Relaxed structures: F-43m GaP(110) on R-3m KLaO2(10-14)

4 cells of GaP(110) on 3 of KLaO2(10-14), with [1-10] along [20-2-1]; the film is strained by +2.2% and −2.4% in the plane and −0.3% along its normal. The learned potential PET-MAD placed the film on the substrate, for up to three pairs of terminations. DFT then relaxed up to 6 Å on each side of the interface, with the rest of the substrate held and the rest of the film rigid, and the same atoms of each slab alone.

The interface (40 Ga, 21 K, 21 La, 42 O and 40 P atoms), relaxed in r2SCAN+rVV10:
164
Lattice="0 7.5034 0 -11.1099 0 0 0 0 50.4" pbc="T T F"
K -11.106 4.115 7
K -7.402 4.115 7
K -3.699 4.115 7
O -9.26 6.309 7.095
O -5.557 6.309 7.095
O -1.853 6.309 7.095
La -7.407 0.26 7.16
La -3.704 0.26 7.16
La -0.001 0.26 7.16
O -9.259 1.926 7.345
O -5.556 1.926 7.345
O -1.853 1.926 7.345
O -11.108 0.546 9.495
O -7.404 0.546 9.495
O -3.701 0.546 9.495
La -9.261 2.17 9.7
La -5.558 2.17 9.7
La -1.855 2.17 9.7
K -9.257 5.883 9.761
K -5.553 5.883 9.761
K -1.85 5.883 9.761
O -7.408 3.742 9.941
O -3.704 3.742 9.941
O -0.001 3.742 9.941
O -9.258 2.35 12.175
O -5.555 2.35 12.175
O -1.852 2.35 12.175
K -7.407 0.192 12.371
K -3.703 0.192 12.371
K 0 0.192 12.371
La -7.407 3.944 12.371
La -3.703 3.944 12.371
La 0 3.944 12.371
O -9.258 5.538 12.566
O -5.555 5.538 12.566
O -1.852 5.538 12.566
O -7.407 4.178 14.811
O -3.703 4.178 14.811
O 0 4.178 14.811
K -9.258 2.02 15.006
K -5.555 2.02 15.006
K -1.852 2.02 15.006
La -9.258 5.772 15.006
La -5.555 5.772 15.006
La -1.852 5.772 15.006
O -7.407 7.366 15.202
O -3.703 7.366 15.202
O 0 7.366 15.202
O -9.258 6.005 17.446
O -5.555 6.005 17.446
O -1.852 6.005 17.446
La -7.407 0.096 17.642
La -3.703 0.096 17.642
La 0 0.096 17.642
K -7.407 3.848 17.642
K -3.703 3.848 17.642
K 0 3.848 17.642
O -9.258 1.69 17.837
O -5.555 1.69 17.837
O -1.852 1.69 17.837
O -7.393 0.33 20.075
O -3.695 0.297 20.087
O -0.015 0.288 20.08
K -5.569 5.647 20.232
K -1.821 5.652 20.216
La -9.266 1.878 20.31
La -5.554 1.909 20.269
La -1.835 1.894 20.346
K -9.278 5.639 20.251
O -7.407 3.49 20.504
O -3.663 3.534 20.553
O -0.028 3.521 20.623
O -5.53 2.147 22.645
O -9.243 2.094 22.658
O -1.847 2.151 22.707
O -9.273 5.181 22.8
O -5.538 5.2 22.831
La -3.787 3.678 22.938
La -7.409 3.777 22.859
K -3.844 7.464 22.888
La -10.996 3.649 23.028
K -7.387 7.434 22.995
K -11.028 7.39 23.217
O -1.658 5.176 24.007
Ga -2.224 5.32 25.764
P -9.108 3.474 25.886
P -9.114 7.25 25.89
P -3.644 7.195 25.916
P -3.664 3.464 25.999
Ga -2.485 1.573 26.418
Ga -7.95 1.604 26.543
Ga -7.964 5.369 26.506
P -0.763 5.348 27.767
P -0.686 1.598 27.908
Ga -10.438 3.517 27.897
Ga -10.44 7.186 27.889
Ga -4.805 7.208 27.924
P -6.217 1.586 28.033
Ga -4.848 3.483 27.973
P -6.24 5.357 28.016
P -9.067 3.472 29.845
Ga -2.039 5.35 29.794
P -9.077 7.218 29.846
Ga -7.666 1.587 29.902
Ga -2.073 1.596 29.862
P -3.468 3.482 29.878
Ga -7.666 5.351 29.906
P -3.469 7.215 29.868
P -6.26 1.596 31.779
P -0.705 1.596 31.779
Ga -10.413 3.471 31.778
Ga -4.858 3.471 31.778
P -6.26 5.347 31.779
P -0.705 5.347 31.779
Ga -10.413 7.223 31.778
Ga -4.858 7.223 31.778
Ga -7.635 1.595 33.694
Ga -2.08 1.595 33.694
P -9.038 3.471 33.694
P -3.483 3.471 33.694
Ga -7.635 5.347 33.694
Ga -2.08 5.347 33.694
P -9.038 7.223 33.694
P -3.483 7.223 33.694
P -6.26 1.596 35.61
P -0.705 1.596 35.61
Ga -10.413 3.471 35.61
Ga -4.858 3.471 35.61
P -6.26 5.347 35.61
P -0.705 5.347 35.61
Ga -10.413 7.223 35.61
Ga -4.858 7.223 35.61
Ga -7.635 1.595 37.525
Ga -2.08 1.595 37.525
P -9.038 3.471 37.525
P -3.483 3.471 37.525
Ga -7.635 5.347 37.525
Ga -2.08 5.347 37.525
P -9.038 7.223 37.525
P -3.483 7.223 37.525
Ga -10.426 3.47 39.416
Ga -4.871 3.47 39.416
Ga -10.426 7.222 39.416
Ga -4.871 7.222 39.416
P -6.284 1.595 39.454
P -0.729 1.595 39.454
P -6.284 5.346 39.454
P -0.729 5.346 39.454
P -9.036 3.468 41.339
P -3.481 3.468 41.339
P -9.036 7.219 41.339
P -3.481 7.219 41.339
Ga -7.634 1.592 41.425
Ga -2.079 1.592 41.425
Ga -7.634 5.343 41.425
Ga -2.079 5.343 41.425
Ga -10.798 3.465 42.849
Ga -5.243 3.465 42.849
Ga -10.798 7.216 42.849
Ga -5.243 7.216 42.849
P -6.411 1.588 43.461
P -0.856 1.588 43.461
P -6.411 5.34 43.461
P -0.856 5.34 43.461

The strained slab of F-43m GaP(110) alone (40 Ga and 40 P atoms), relaxed in r2SCAN+rVV10:
80
Lattice="0 7.5034 0 -11.1099 0 0 0 0 30.72" pbc="T T F"
P -9.181 3.468 6.551
P -3.625 3.468 6.552
P -9.181 7.22 6.551
P -3.626 7.22 6.551
Ga -8.013 1.593 7.163
Ga -2.458 1.592 7.163
Ga -8.014 5.344 7.162
Ga -2.458 5.345 7.164
Ga -10.405 3.471 8.587
Ga -4.849 3.472 8.588
Ga -10.405 7.223 8.587
Ga -4.85 7.223 8.588
P -6.252 1.596 8.674
P -0.698 1.596 8.674
P -6.253 5.347 8.673
P -0.697 5.347 8.674
Ga -7.641 1.598 10.597
Ga -2.086 1.598 10.597
P -9.053 3.474 10.558
P -3.498 3.474 10.559
Ga -7.642 5.349 10.598
Ga -2.086 5.35 10.597
P -9.053 7.226 10.558
P -3.498 7.226 10.559
P -6.252 1.599 12.487
P -0.697 1.599 12.487
Ga -10.405 3.474 12.487
Ga -4.85 3.474 12.487
P -6.252 5.351 12.487
P -0.697 5.351 12.487
Ga -10.405 7.226 12.487
Ga -4.85 7.226 12.487
Ga -7.627 1.599 14.403
Ga -2.072 1.599 14.403
P -9.03 3.475 14.403
P -3.475 3.475 14.403
Ga -7.627 5.35 14.403
Ga -2.072 5.35 14.403
P -9.03 7.227 14.403
P -3.475 7.227 14.403
P -6.252 1.599 16.318
P -0.697 1.599 16.318
Ga -10.405 3.474 16.318
Ga -4.85 3.474 16.318
P -6.252 5.351 16.318
P -0.697 5.351 16.318
Ga -10.405 7.226 16.318
Ga -4.85 7.226 16.318
Ga -7.627 1.599 18.234
Ga -2.072 1.599 18.234
P -9.03 3.475 18.234
P -3.475 3.475 18.234
Ga -7.627 5.35 18.234
Ga -2.072 5.35 18.234
P -9.03 7.227 18.234
P -3.475 7.227 18.234
Ga -10.418 3.474 20.124
Ga -4.863 3.474 20.124
Ga -10.418 7.226 20.124
Ga -4.863 7.226 20.124
P -6.276 1.598 20.163
P -0.721 1.598 20.163
P -6.276 5.35 20.163
P -0.721 5.35 20.163
P -9.028 3.471 22.048
P -3.473 3.471 22.048
P -9.028 7.223 22.048
P -3.473 7.223 22.048
Ga -7.626 1.595 22.134
Ga -2.071 1.595 22.134
Ga -7.626 5.347 22.134
Ga -2.071 5.347 22.134
Ga -10.79 3.468 23.558
Ga -5.235 3.468 23.558
Ga -10.79 7.22 23.558
Ga -5.235 7.22 23.558
P -6.403 1.592 24.17
P -0.848 1.592 24.17
P -6.403 5.343 24.17
P -0.848 5.343 24.17
